Relaxed structures from a DFT study of O at the coincidence interface of Cu(111) with Al-terminated α-Al2O3(0001)

They can include metastable forms and reference structures, such as a clean host or a free molecule. Learned potentials proposed many of the starting structures, and made any amorphous part.

A periodic cell (Al32Cu94O49), relaxed in r2SCAN with the first 29 atoms held:
175
Lattice="8.8491 2.1896 0 -6.3208 6.5688 0 0 0 25.072" pbc="T T T"
O 0.329 1.472 20.946
O -5.209 5.547 20.946
O 1.09 8.306 20.946
O -2.054 2.278 20.986
O 4.766 2.576 20.965
O 2.378 3.343 20.965
O -0.176 3.919 20.971
O -2.837 4.761 20.971
O 4.236 5.027 20.965
O 1.584 5.838 20.986
O -0.777 6.645 20.971
O -3.319 7.209 20.986
Al 1.89 1.812 21.514
Al 6.335 2.918 21.514
Al -1.263 5.108 21.515
Al 3.155 6.215 21.514
Cu -2.489 2.88 23.58
Cu 0.013 2.957 23.582
Cu -3.765 5.079 23.582
Cu 1.279 5.161 23.58
Cu -2.58 7.284 23.58
Cu -0.038 7.289 23.582
Cu 2.517 2.939 23.73
Cu 5.046 2.898 23.73
Cu 3.817 5.109 23.73
Cu 1.235 0.764 23.788
Cu 7.571 2.875 23.788
Cu 2.574 7.307 23.788
Cu -1.263 5.108 23.91
Cu -1.248 2.21 0.653
Cu 1.248 2.203 0.696
Cu 3.777 2.182 0.671
Cu 6.316 2.163 0.695
Cu -2.558 4.34 0.687
Cu 0.048 4.368 0.688
Cu 2.534 4.393 0.671
Cu 5.07 4.364 0.671
Cu -3.779 6.542 0.654
Cu -1.28 6.61 0.688
Cu 1.238 6.566 0.654
Cu 3.815 6.573 0.695
Cu 2.529 8.756 0.74
Cu 2.515 1.444 2.734
Cu -1.263 3.645 2.725
Cu 3.791 3.641 2.742
Cu 6.331 3.635 2.733
Cu -2.529 5.826 2.725
Cu -0.007 5.832 2.726
Cu 2.526 5.845 2.734
Cu -0.002 1.455 2.765
Cu 5.048 1.462 2.753
Cu 1.274 3.643 2.753
Cu -5.057 5.83 2.764
Cu 5.049 5.821 2.752
Cu 1.26 8.02 2.765
Cu 1.252 0.719 4.846
Cu -2.528 2.905 4.795
Cu -0.011 2.912 4.801
Cu 2.519 2.911 4.814
Cu 5.056 2.908 4.816
Cu 7.588 2.908 4.848
Cu -3.794 5.107 4.802
Cu -1.269 5.102 4.789
Cu 1.263 5.111 4.799
Cu 3.789 5.107 4.815
Cu -2.542 7.29 4.797
Cu -0.001 7.286 4.803
Cu 2.523 7.3 4.849
Cu -2.539 4.372 6.839
Cu -0.01 4.362 6.839
Cu -1.265 6.558 6.839
Cu -1.278 2.167 6.904
Cu 1.228 2.18 6.885
Cu 3.765 2.179 6.87
Cu 6.326 2.152 6.885
Cu 5.059 4.35 6.87
Cu 2.532 4.384 6.87
Cu -3.807 6.569 6.903
Cu 1.269 6.557 6.906
Cu 3.8 6.581 6.885
Cu 2.521 8.748 6.995
Cu 5.013 1.451 8.884
Cu -1.334 3.606 8.88
Cu 3.786 3.635 8.934
Cu 1.28 3.665 8.883
Cu 0.05 5.787 8.884
Cu 5.064 5.792 8.882
Cu -2.531 5.894 8.881
Cu 2.45 1.49 8.973
Cu 6.31 3.553 8.974
Cu 2.594 5.864 8.971
Cu -0.069 1.477 9.082
Cu -5.01 5.864 9.08
Cu 1.262 7.947 9.084
O -1.272 5.098 10.395
Cu -0.028 3.484 10.942
Cu -3.295 4.83 10.944
Cu -0.492 6.982 10.948
Cu 4.946 2.715 11.005
Cu 2.409 3.097 11.007
Cu 4.004 5.104 11.001
Cu -2.43 2.551 11.114
Cu 1.517 5.372 11.112
Cu -2.897 7.376 11.11
Cu 0.969 1.041 11.26
Cu 7.449 2.5 11.259
Cu 2.948 7.381 11.263
Cu -0.697 2.325 12.823
Cu -3.958 6 12.824
Cu 0.857 6.989 12.824
Cu 3.792 3.646 12.878
Al 1.259 4.358 13.613
Al 5.676 5.485 13.613
Al -1.878 7.666 13.612
Al 2.529 8.756 13.676
O 3.378 2.262 14.348
O 0.769 2.848 14.306
O -1.604 3.604 14.287
O 5.2 3.98 14.349
O -4.237 4.475 14.306
O 2.801 4.699 14.349
O 0.208 5.563 14.287
O -2.395 6.153 14.286
O -0.325 7.997 14.306
O -1.061 1.158 14.396
O -4.785 6.905 14.397
O 2.054 7.256 14.396
Al -1.264 5.107 15.237
Al 1.899 1.839 15.299
Al 6.305 2.911 15.299
Al 3.174 6.191 15.299
Al -0.637 2.555 15.618
Al 3.793 3.647 15.629
Al -3.788 5.84 15.619
Al 0.633 6.926 15.619
O 2.883 0.803 16.544
O 0.521 1.493 16.549
O 7.295 1.891 16.549
O 4.943 2.577 16.544
O 2.291 3.187 16.544
O -0.278 4.094 16.515
O 6.711 4.281 16.544
O -2.634 4.761 16.515
O 4.145 5.179 16.544
O 1.785 5.858 16.544
O -0.879 6.467 16.515
O 3.563 7.558 16.549
Al -3.158 3.285 17.456
Al 1.262 4.378 17.456
Al -1.895 7.659 17.456
Al 2.529 8.757 17.45
Al 1.897 1.823 17.905
Al 6.321 2.918 17.905
Al -1.263 5.108 17.881
Al 3.161 6.202 17.905
O -0.976 1.038 18.757
O 3.451 2.129 18.766
O 0.852 3.019 18.756
O -1.774 3.614 18.757
O 5.28 4.111 18.766
O -4.13 4.321 18.756
O 2.649 4.704 18.766
O 0.286 5.413 18.757
O -2.302 6.297 18.757
O -4.932 6.894 18.758
O 2.117 7.392 18.758
O -0.512 7.984 18.756
Al -0.635 2.555 19.797
Al 3.793 3.648 19.809
Al -3.789 5.84 19.798
Al 0.634 6.929 19.798
Al 4.432 1.099 20.036
Al 1.266 4.37 20.036
Al 5.682 5.476 20.036
Al -6.32 6.568 20.023

A slab (Al32Cu94O49), relaxed in r2SCAN with the first 29 atoms held:
175
Lattice="8.8491 2.1896 0 -6.3208 6.5688 0 0 0 36.88" pbc="T T F"
O 0.33 1.472 13.375
O -2.054 2.278 13.415
O 4.767 2.576 13.393
O 2.378 3.343 13.393
O -0.175 3.919 13.4
O -2.837 4.761 13.4
O 4.237 5.027 13.393
O -5.208 5.547 13.375
O 1.584 5.838 13.415
O -0.777 6.645 13.4
O -3.318 7.209 13.415
O 1.09 8.306 13.375
Al 1.89 1.812 13.943
Al 6.336 2.918 13.943
Al -1.263 5.108 13.944
Al 3.155 6.215 13.943
Cu -2.489 2.88 16.008
Cu 0.013 2.957 16.011
Cu -3.764 5.079 16.011
Cu 1.28 5.161 16.008
Cu -2.579 7.284 16.008
Cu -0.038 7.289 16.011
Cu 1.235 0.764 16.216
Cu 2.517 2.939 16.158
Cu 5.047 2.898 16.158
Cu 7.571 2.875 16.216
Cu 3.818 5.109 16.158
Cu 2.575 7.307 16.216
Cu -1.263 5.108 16.338
Al -3.159 3.283 6.5
Al 1.266 4.379 6.5
Al -6.319 6.568 6.5
Al -1.895 7.663 6.5
O -1.109 1.205 6.766
O 3.316 2.299 6.766
O 0.777 2.815 6.766
O -1.56 3.643 6.767
O 5.201 3.909 6.766
O -4.268 4.489 6.766
O 2.864 4.737 6.766
O 0.155 5.583 6.767
O -2.383 6.099 6.767
O -4.721 6.927 6.766
O 2.041 7.194 6.766
O -0.297 8.021 6.766
Al 1.898 1.824 7.717
Al 6.322 2.919 7.717
Al -1.263 5.108 7.72
Al 3.162 6.203 7.717
Al -0.631 2.554 7.954
Al 3.794 3.649 7.954
Al -3.791 5.838 7.954
Al 0.633 6.933 7.954
O 2.886 0.793 8.974
O 0.511 1.485 8.972
O 7.309 1.888 8.972
O 4.935 2.58 8.975
O 2.298 3.195 8.975
O -0.276 4.077 8.976
O 6.721 4.29 8.974
O -2.649 4.77 8.976
O 4.149 5.171 8.975
O 1.775 5.863 8.974
O -0.863 6.478 8.976
O 3.561 7.573 8.972
Al -3.159 3.284 9.879
Al 1.265 4.378 9.879
Al -6.319 6.568 9.873
Al -1.894 7.663 9.879
Al 1.899 1.825 10.303
Al 6.32 2.919 10.303
Al -1.263 5.108 10.305
Al 3.162 6.201 10.303
O -0.982 1.035 11.194
O 3.445 2.126 11.203
O 0.86 3.013 11.196
O -1.775 3.619 11.204
O 5.287 4.108 11.203
O -4.139 4.317 11.195
O 2.65 4.712 11.203
O 0.284 5.409 11.204
O -2.297 6.297 11.204
O -4.931 6.902 11.194
O 2.124 7.388 11.194
O -0.51 7.995 11.196
Al -0.633 2.554 12.204
Al 3.794 3.649 12.213
Al -3.79 5.84 12.204
Al 0.634 6.931 12.204
Al -6.319 6.568 12.437
Al 4.433 1.099 12.451
Al 1.266 4.37 12.451
Al 5.683 5.476 12.451
Cu -1.249 2.211 18.144
Cu -3.775 6.538 18.142
Cu 1.236 6.562 18.144
Cu 1.249 2.202 18.183
Cu 3.778 2.178 18.159
Cu 6.315 2.161 18.182
Cu -2.557 4.337 18.183
Cu 0.048 4.367 18.184
Cu 2.532 4.392 18.161
Cu 5.071 4.363 18.161
Cu -1.28 6.608 18.185
Cu 3.817 6.569 18.182
Cu 2.53 8.754 18.235
Cu 2.519 1.438 20.212
Cu -0.002 1.457 20.246
Cu 5.048 1.458 20.242
Cu -1.259 3.643 20.223
Cu 1.275 3.638 20.242
Cu 3.792 3.636 20.221
Cu 6.332 3.633 20.213
Cu -5.049 5.822 20.245
Cu -2.527 5.818 20.223
Cu -0.009 5.829 20.224
Cu 2.524 5.839 20.213
Cu 5.05 5.815 20.242
Cu 1.256 8.011 20.244
Cu 1.257 0.712 22.306
Cu -2.524 2.899 22.28
Cu -0.005 2.911 22.3
Cu 2.525 2.9 22.289
Cu 5.056 2.908 22.29
Cu 7.584 2.904 22.306
Cu -3.792 5.091 22.299
Cu -1.269 5.094 22.304
Cu 1.259 5.105 22.28
Cu 3.783 5.097 22.289
Cu -2.542 7.278 22.279
Cu -0.01 7.281 22.299
Cu 2.522 7.288 22.306
Cu 3.785 2.165 24.338
Cu 2.514 4.365 24.339
Cu 5.053 4.365 24.338
Cu -1.264 2.172 24.37
Cu 1.252 2.173 24.358
Cu 6.314 2.169 24.357
Cu -2.532 4.349 24.357
Cu 0 4.372 24.357
Cu -3.806 6.544 24.37
Cu -1.286 6.553 24.357
Cu 1.252 6.56 24.371
Cu 3.786 6.555 24.358
Cu 2.52 8.741 24.397
Cu 2.517 1.427 26.403
Cu 5.038 1.435 26.408
Cu -1.253 3.63 26.419
Cu 1.259 3.631 26.411
Cu 3.782 3.624 26.373
Cu 6.317 3.627 26.403
Cu -2.544 5.792 26.417
Cu -0.026 5.829 26.419
Cu 2.512 5.817 26.404
Cu 5.05 5.805 26.41
Cu 0.001 1.442 26.461
Cu -5.066 5.799 26.459
Cu 1.241 8.009 26.461
Cu 2.493 2.858 28.424
Cu 5.086 2.884 28.422
Cu 3.769 5.118 28.424
Cu 1.266 0.679 28.503
Cu -2.494 2.909 28.459
Cu 0.013 2.913 28.51
Cu 7.587 2.913 28.505
Cu -3.795 5.05 28.507
Cu -1.275 5.08 28.48
Cu 1.216 5.109 28.46
Cu -2.545 7.221 28.458
Cu -0.04 7.279 28.509
Cu 2.494 7.27 28.502
Cu 3.824 2.126 30.339
Cu 2.473 4.33 30.34
Cu 5.056 4.396 30.339
O 3.784 3.617 31.455

A slab (Al32Cu95O49), relaxed in r2SCAN with the first 29 atoms held:
176
Lattice="8.8491 2.1896 0 -6.3208 6.5688 0 0 0 36.88" pbc="T T F"
O 0.33 1.472 13.375
O -2.054 2.278 13.415
O 4.767 2.576 13.393
O 2.378 3.343 13.393
O -0.175 3.919 13.4
O -2.837 4.761 13.4
O 4.237 5.027 13.393
O -5.208 5.547 13.375
O 1.584 5.838 13.415
O -0.777 6.645 13.4
O -3.318 7.209 13.415
O 1.09 8.306 13.375
Al 1.89 1.812 13.943
Al 6.336 2.918 13.943
Al -1.263 5.108 13.944
Al 3.155 6.215 13.943
Cu -2.489 2.88 16.008
Cu 0.013 2.957 16.011
Cu -3.764 5.079 16.011
Cu 1.28 5.161 16.008
Cu -2.579 7.284 16.008
Cu -0.038 7.289 16.011
Cu 1.235 0.764 16.216
Cu 2.517 2.939 16.158
Cu 5.047 2.898 16.158
Cu 7.571 2.875 16.216
Cu 3.818 5.109 16.158
Cu 2.575 7.307 16.216
Cu -1.263 5.108 16.338
O -2.352 6.261 5.331
Al 4.458 1.17 6.189
Al 0.013 0.003 6.483
Al -3.148 3.295 6.472
Al 1.274 4.377 6.476
O 5.213 3.919 6.744
O 2.874 4.738 6.75
O -1.102 1.205 6.759
O 3.348 2.287 6.77
O 0.79 2.813 6.767
O -1.556 3.661 6.772
O -4.24 4.504 6.798
O 0.163 5.576 6.777
O -4.713 6.913 6.796
O 2.05 7.198 6.762
O -0.311 8.024 6.76
O -2.348 6.174 6.854
Al 1.928 1.823 7.71
Al 6.318 2.914 7.706
Al 3.161 6.196 7.714
Al -1.215 5.08 7.761
Al 3.805 3.639 7.942
Al 0.625 6.943 7.936
Al -0.62 2.54 7.951
Al -3.835 5.836 8.016
O 2.886 0.786 8.986
O 0.519 1.481 8.973
O 7.308 1.888 8.966
O 4.943 2.59 8.979
O 2.307 3.191 8.97
O -0.272 4.061 8.99
O 6.724 4.293 8.966
O -2.643 4.781 8.974
O 4.149 5.17 8.969
O 1.772 5.86 8.967
O -0.862 6.468 8.974
O 3.546 7.564 8.992
Al 4.433 1.099 9.865
Al 8.84 2.194 9.878
Al -3.159 3.282 9.874
Al 1.275 4.374 9.876
Al 1.9 1.823 10.303
Al 6.316 2.921 10.297
Al -1.259 5.111 10.324
Al 3.158 6.2 10.305
O -0.985 1.036 11.192
O 3.446 2.127 11.202
O 0.863 3.012 11.197
O -1.776 3.618 11.204
O 5.288 4.11 11.203
O -4.138 4.318 11.192
O 2.651 4.711 11.203
O 0.288 5.409 11.207
O -2.297 6.298 11.207
O -4.933 6.901 11.197
O 2.122 7.388 11.197
O -0.509 7.993 11.192
Al -0.632 2.553 12.204
Al 3.795 3.648 12.213
Al -3.791 5.841 12.205
Al 0.634 6.932 12.206
Al 4.432 1.1 12.448
Al -6.319 6.567 12.438
Al 1.267 4.37 12.452
Al 5.682 5.476 12.45
Cu -1.249 2.212 18.143
Cu -3.773 6.539 18.141
Cu 1.236 6.563 18.143
Cu 1.249 2.202 18.185
Cu 3.778 2.179 18.158
Cu 6.317 2.163 18.186
Cu -2.557 4.338 18.184
Cu 0.049 4.368 18.184
Cu 2.534 4.392 18.159
Cu 5.072 4.363 18.159
Cu -1.278 6.608 18.186
Cu 3.817 6.571 18.186
Cu 2.53 8.755 18.234
Cu 2.524 1.44 20.213
Cu -0.001 1.458 20.247
Cu 5.049 1.46 20.243
Cu -1.259 3.644 20.224
Cu 1.278 3.64 20.241
Cu 3.794 3.639 20.222
Cu 6.332 3.639 20.215
Cu -5.048 5.826 20.245
Cu -2.526 5.823 20.224
Cu -0.005 5.83 20.226
Cu 2.523 5.837 20.214
Cu 5.052 5.816 20.241
Cu 1.259 8.013 20.245
Cu 1.263 0.717 22.302
Cu -2.527 2.905 22.291
Cu -0.001 2.914 22.295
Cu 2.529 2.901 22.291
Cu 5.057 2.912 22.292
Cu 7.582 2.908 22.303
Cu -3.79 5.093 22.296
Cu -1.267 5.096 22.302
Cu 1.261 5.102 22.292
Cu 3.784 5.097 22.291
Cu -2.535 7.282 22.291
Cu -0.008 7.283 22.296
Cu 2.525 7.285 22.302
Cu -1.263 2.177 24.363
Cu 1.255 2.177 24.358
Cu 3.791 2.174 24.351
Cu 6.313 2.171 24.359
Cu -2.533 4.361 24.366
Cu -0.004 4.367 24.365
Cu 2.52 4.361 24.351
Cu 5.049 4.368 24.351
Cu -3.801 6.547 24.364
Cu -1.275 6.553 24.366
Cu 1.254 6.559 24.365
Cu 3.79 6.555 24.359
Cu 2.522 8.743 24.369
Cu -0.005 1.436 26.438
Cu 2.521 1.438 26.4
Cu 5.051 1.433 26.425
Cu -1.265 3.623 26.427
Cu 1.251 3.625 26.425
Cu 3.784 3.627 26.412
Cu 6.312 3.627 26.4
Cu -5.069 5.814 26.438
Cu -2.544 5.811 26.426
Cu -0.01 5.825 26.425
Cu 2.52 5.816 26.4
Cu 5.05 5.821 26.426
Cu 1.256 8.01 26.438
Cu 5.055 2.85 28.449
Cu 3.819 5.11 28.45
Cu 1.244 0.697 28.496
Cu -2.521 2.924 28.465
Cu -0.027 2.883 28.517
Cu 2.479 2.91 28.45
Cu 7.59 2.887 28.497
Cu -3.801 5.105 28.514
Cu -1.273 5.083 28.465
Cu 1.22 5.082 28.46
Cu -2.519 7.244 28.463
Cu 0.012 7.263 28.516
Cu 2.52 7.285 28.498
Cu 2.602 1.496 30.338
Cu 6.218 3.662 30.338
Cu 2.526 5.702 30.337
Cu 3.786 3.621 30.379

A slab (Al32Cu95O49), relaxed in r2SCAN with the first 29 atoms held:
176
Lattice="8.8491 2.1896 0 -6.3208 6.5688 0 0 0 36.88" pbc="T T F"
O 0.33 1.472 13.375
O -2.054 2.278 13.415
O 4.767 2.576 13.393
O 2.378 3.343 13.393
O -0.175 3.919 13.4
O -2.837 4.761 13.4
O 4.237 5.027 13.393
O -5.208 5.547 13.375
O 1.584 5.838 13.415
O -0.777 6.645 13.4
O -3.318 7.209 13.415
O 1.09 8.306 13.375
Al 1.89 1.812 13.943
Al 6.336 2.918 13.943
Al -1.263 5.108 13.944
Al 3.155 6.215 13.943
Cu -2.489 2.88 16.008
Cu 0.013 2.957 16.011
Cu -3.764 5.079 16.011
Cu 1.28 5.161 16.008
Cu -2.579 7.284 16.008
Cu -0.038 7.289 16.011
Cu 1.235 0.764 16.216
Cu 2.517 2.939 16.158
Cu 5.047 2.898 16.158
Cu 7.571 2.875 16.216
Cu 3.818 5.109 16.158
Cu 2.575 7.307 16.216
Cu -1.263 5.108 16.338
Al -3.159 3.283 6.5
Al 1.266 4.379 6.5
Al -6.319 6.568 6.5
Al -1.895 7.663 6.5
O -1.109 1.205 6.766
O 3.316 2.299 6.766
O 0.777 2.815 6.766
O -1.56 3.643 6.767
O 5.201 3.909 6.766
O -4.268 4.488 6.766
O 2.864 4.737 6.766
O 0.155 5.583 6.767
O -2.383 6.099 6.767
O -4.721 6.927 6.766
O 2.041 7.194 6.766
O -0.297 8.021 6.766
Al 1.898 1.824 7.717
Al 6.322 2.919 7.717
Al -1.263 5.108 7.72
Al 3.162 6.203 7.717
Al -0.631 2.554 7.954
Al 3.794 3.649 7.954
Al -3.791 5.838 7.954
Al 0.633 6.933 7.954
O 2.886 0.793 8.974
O 0.511 1.485 8.972
O 7.309 1.888 8.972
O 4.935 2.58 8.975
O 2.298 3.195 8.975
O -0.276 4.077 8.976
O 6.721 4.29 8.974
O -2.649 4.77 8.976
O 4.149 5.171 8.975
O 1.775 5.863 8.974
O -0.863 6.478 8.976
O 3.561 7.573 8.972
Al -3.159 3.284 9.879
Al 1.265 4.378 9.879
Al -6.319 6.568 9.873
Al -1.894 7.663 9.879
Al 1.899 1.825 10.303
Al 6.32 2.919 10.303
Al -1.263 5.108 10.305
Al 3.162 6.201 10.303
O -0.982 1.035 11.194
O 3.445 2.126 11.203
O 0.86 3.013 11.196
O -1.775 3.618 11.204
O 5.287 4.108 11.203
O -4.139 4.317 11.196
O 2.65 4.712 11.203
O 0.284 5.409 11.204
O -2.297 6.297 11.204
O -4.931 6.902 11.194
O 2.124 7.388 11.194
O -0.51 7.995 11.196
Al -0.633 2.554 12.204
Al 3.794 3.649 12.213
Al -3.79 5.84 12.204
Al 0.634 6.931 12.204
Al -6.319 6.568 12.437
Al 4.433 1.099 12.451
Al 1.266 4.37 12.451
Al 5.683 5.476 12.451
Cu -1.25 2.209 18.143
Cu -3.776 6.537 18.14
Cu 1.239 6.56 18.145
Cu 1.247 2.202 18.182
Cu 3.778 2.175 18.157
Cu 6.317 2.158 18.184
Cu -2.557 4.333 18.183
Cu 0.047 4.367 18.187
Cu 2.533 4.389 18.16
Cu 5.071 4.36 18.159
Cu -1.279 6.605 18.187
Cu 3.816 6.568 18.182
Cu 2.528 8.753 18.237
Cu 2.519 1.436 20.21
Cu -0.005 1.454 20.245
Cu 5.05 1.454 20.242
Cu -1.262 3.639 20.224
Cu 1.277 3.635 20.243
Cu 3.793 3.63 20.219
Cu 6.33 3.631 20.214
Cu -5.05 5.817 20.242
Cu -2.53 5.814 20.218
Cu -0.007 5.827 20.229
Cu 2.525 5.83 20.219
Cu 5.047 5.808 20.238
Cu 1.255 8.006 20.25
Cu 1.253 0.708 22.292
Cu -2.531 2.894 22.286
Cu -0.007 2.912 22.295
Cu 2.528 2.898 22.29
Cu 5.059 2.901 22.295
Cu 7.581 2.901 22.307
Cu -3.796 5.077 22.291
Cu -1.271 5.092 22.297
Cu 1.258 5.098 22.293
Cu 3.787 5.078 22.294
Cu -2.539 7.273 22.271
Cu -0.009 7.278 22.314
Cu 2.521 7.277 22.305
Cu 1.249 2.167 24.335
Cu 3.789 2.158 24.332
Cu -3.806 6.53 24.329
Cu 3.782 6.525 24.348
Cu -1.269 2.169 24.367
Cu 6.325 2.164 24.381
Cu -2.538 4.342 24.354
Cu 5.061 4.34 24.366
Cu -0.014 4.365 24.365
Cu 2.514 4.36 24.356
Cu -1.287 6.548 24.36
Cu 1.255 6.553 24.392
Cu 2.514 8.73 24.379
Cu -0.009 1.438 26.43
Cu 2.522 1.412 26.353
Cu 5.054 1.438 26.405
Cu -1.283 3.613 26.438
Cu 1.247 3.626 26.391
Cu 3.776 3.613 26.393
Cu -5.071 5.759 26.389
Cu -2.555 5.789 26.401
Cu -0.029 5.823 26.421
Cu 5.038 5.775 26.406
Cu 6.345 3.605 26.471
Cu 2.507 5.832 26.46
Cu 1.273 8.011 26.517
Cu 1.356 0.6 28.326
Cu 2.479 2.827 28.373
Cu -3.772 5.002 28.45
Cu -2.512 7.211 28.429
Cu -2.561 2.887 28.517
Cu 5.07 2.856 28.458
Cu -0.016 2.976 28.486
Cu -1.291 5.076 28.477
Cu 1.21 5.134 28.463
Cu 3.713 5.109 28.468
Cu -0.048 7.264 28.496
Cu 7.552 2.96 28.657
Cu 2.505 7.277 28.714
O 0.151 0.224 29.816
Cu 1.189 1.836 30.338
Cu 3.677 2.115 30.343
Cu 2.298 4.079 30.351
Cu 4.827 4.28 30.363

A slab (Al32Cu94O49), relaxed in r2SCAN with the first 29 atoms held:
175
Lattice="8.8491 2.1896 0 -6.3208 6.5688 0 0 0 36.88" pbc="T T F"
O 0.33 1.472 13.375
O -2.054 2.278 13.415
O 4.767 2.576 13.393
O 2.378 3.343 13.393
O -0.175 3.919 13.4
O -2.837 4.761 13.4
O 4.237 5.027 13.393
O -5.208 5.547 13.375
O 1.584 5.838 13.415
O -0.777 6.645 13.4
O -3.318 7.209 13.415
O 1.09 8.306 13.375
Al 1.89 1.812 13.943
Al 6.336 2.918 13.943
Al -1.263 5.108 13.944
Al 3.155 6.215 13.943
Cu -2.489 2.88 16.008
Cu 0.013 2.957 16.011
Cu -3.764 5.079 16.011
Cu 1.28 5.161 16.008
Cu -2.579 7.284 16.008
Cu -0.038 7.289 16.011
Cu 1.235 0.764 16.216
Cu 2.517 2.939 16.158
Cu 5.047 2.898 16.158
Cu 7.571 2.875 16.216
Cu 3.818 5.109 16.158
Cu 2.575 7.307 16.216
Cu -1.263 5.108 16.338
Al -3.159 3.283 6.499
Al 1.266 4.379 6.499
Al -6.319 6.568 6.499
Al -1.895 7.663 6.499
O -1.109 1.205 6.764
O 3.316 2.3 6.765
O 0.777 2.815 6.765
O -1.56 3.643 6.766
O 5.201 3.909 6.765
O -4.269 4.489 6.765
O 2.864 4.737 6.765
O 0.155 5.583 6.766
O -2.383 6.099 6.766
O -4.721 6.927 6.764
O 2.041 7.194 6.764
O -0.297 8.021 6.765
Al 1.898 1.824 7.717
Al 6.322 2.919 7.717
Al -1.263 5.108 7.719
Al 3.162 6.203 7.717
Al -0.631 2.554 7.953
Al 3.794 3.649 7.953
Al -3.791 5.838 7.953
Al 0.633 6.933 7.953
O 2.886 0.793 8.973
O 0.511 1.485 8.971
O 7.309 1.888 8.971
O 4.935 2.58 8.973
O 2.298 3.195 8.974
O -0.276 4.077 8.975
O 6.721 4.29 8.973
O -2.649 4.77 8.975
O 4.149 5.171 8.973
O 1.775 5.863 8.973
O -0.863 6.478 8.975
O 3.561 7.573 8.971
Al -3.159 3.284 9.878
Al 1.265 4.378 9.878
Al -6.319 6.568 9.872
Al -1.894 7.663 9.878
Al 1.899 1.825 10.302
Al 6.32 2.919 10.302
Al -1.263 5.108 10.305
Al 3.162 6.201 10.302
O -0.982 1.035 11.193
O 3.445 2.126 11.203
O 0.86 3.013 11.195
O -1.775 3.619 11.204
O 5.287 4.108 11.203
O -4.139 4.317 11.195
O 2.65 4.712 11.203
O 0.284 5.409 11.204
O -2.297 6.297 11.204
O -4.931 6.902 11.193
O 2.124 7.388 11.193
O -0.51 7.995 11.195
Al -0.633 2.554 12.204
Al 3.794 3.648 12.213
Al -3.79 5.84 12.204
Al 0.634 6.931 12.204
Al -6.319 6.568 12.437
Al 4.433 1.099 12.451
Al 1.267 4.37 12.451
Al 5.683 5.476 12.451
Cu -1.249 2.208 18.144
Cu -3.775 6.536 18.143
Cu 1.235 6.558 18.143
Cu 1.25 2.199 18.186
Cu 3.777 2.176 18.157
Cu 6.315 2.16 18.183
Cu -2.556 4.334 18.186
Cu 0.048 4.364 18.184
Cu 2.533 4.39 18.157
Cu 5.071 4.362 18.16
Cu -1.28 6.606 18.186
Cu 3.817 6.569 18.186
Cu 2.53 8.751 18.234
Cu 0 1.45 20.247
Cu 2.523 1.432 20.217
Cu 5.046 1.455 20.241
Cu -1.257 3.637 20.226
Cu 1.276 3.633 20.239
Cu 3.79 3.634 20.217
Cu 6.331 3.634 20.214
Cu -5.049 5.82 20.249
Cu -2.527 5.814 20.226
Cu -0.011 5.822 20.226
Cu 2.521 5.832 20.211
Cu 5.051 5.814 20.246
Cu 1.255 8.007 20.24
Cu 1.265 0.708 22.316
Cu -2.524 2.903 22.289
Cu 0.003 2.901 22.299
Cu 2.528 2.893 22.288
Cu 5.052 2.908 22.282
Cu 7.582 2.899 22.297
Cu -3.788 5.092 22.313
Cu -1.27 5.083 22.312
Cu 1.255 5.091 22.284
Cu 3.78 5.092 22.283
Cu -2.537 7.27 22.296
Cu -0.016 7.276 22.29
Cu 2.521 7.278 22.296
Cu 3.785 2.157 24.344
Cu 6.303 2.164 24.339
Cu 2.512 4.353 24.335
Cu 5.047 4.366 24.332
Cu 1.238 6.542 24.345
Cu -1.26 2.171 24.356
Cu 1.27 2.165 24.377
Cu -2.534 4.348 24.393
Cu -0.008 4.346 24.373
Cu -3.8 6.546 24.409
Cu -1.279 6.531 24.37
Cu 3.789 6.548 24.352
Cu 2.521 8.722 24.367
Cu 0.005 1.415 26.404
Cu 5.036 1.399 26.401
Cu 1.269 3.615 26.428
Cu 3.773 3.625 26.358
Cu 6.315 3.631 26.366
Cu -0.035 5.795 26.444
Cu 2.494 5.82 26.359
Cu 5.057 5.814 26.439
Cu 1.231 7.988 26.4
Cu 2.547 1.444 26.488
Cu -1.275 3.614 26.471
Cu -5.069 5.783 26.469
Cu -2.549 5.803 26.471
Cu 5.028 2.856 28.322
Cu 3.744 5.118 28.345
Cu 7.616 2.89 28.421
Cu 1.205 5.063 28.44
Cu 1.238 0.729 28.464
Cu -2.571 2.785 28.548
Cu 0.002 2.868 28.456
Cu 0.02 7.269 28.505
Cu 2.474 7.278 28.501
Cu 2.532 2.941 28.561
Cu -3.888 5.045 28.624
Cu -1.256 5.006 28.586
Cu -2.535 7.326 28.63
O -2.544 5.781 29.699
Cu 6.236 2.416 30.28
Cu 4.324 3.928 30.295
Cu 2.558 5.613 30.306
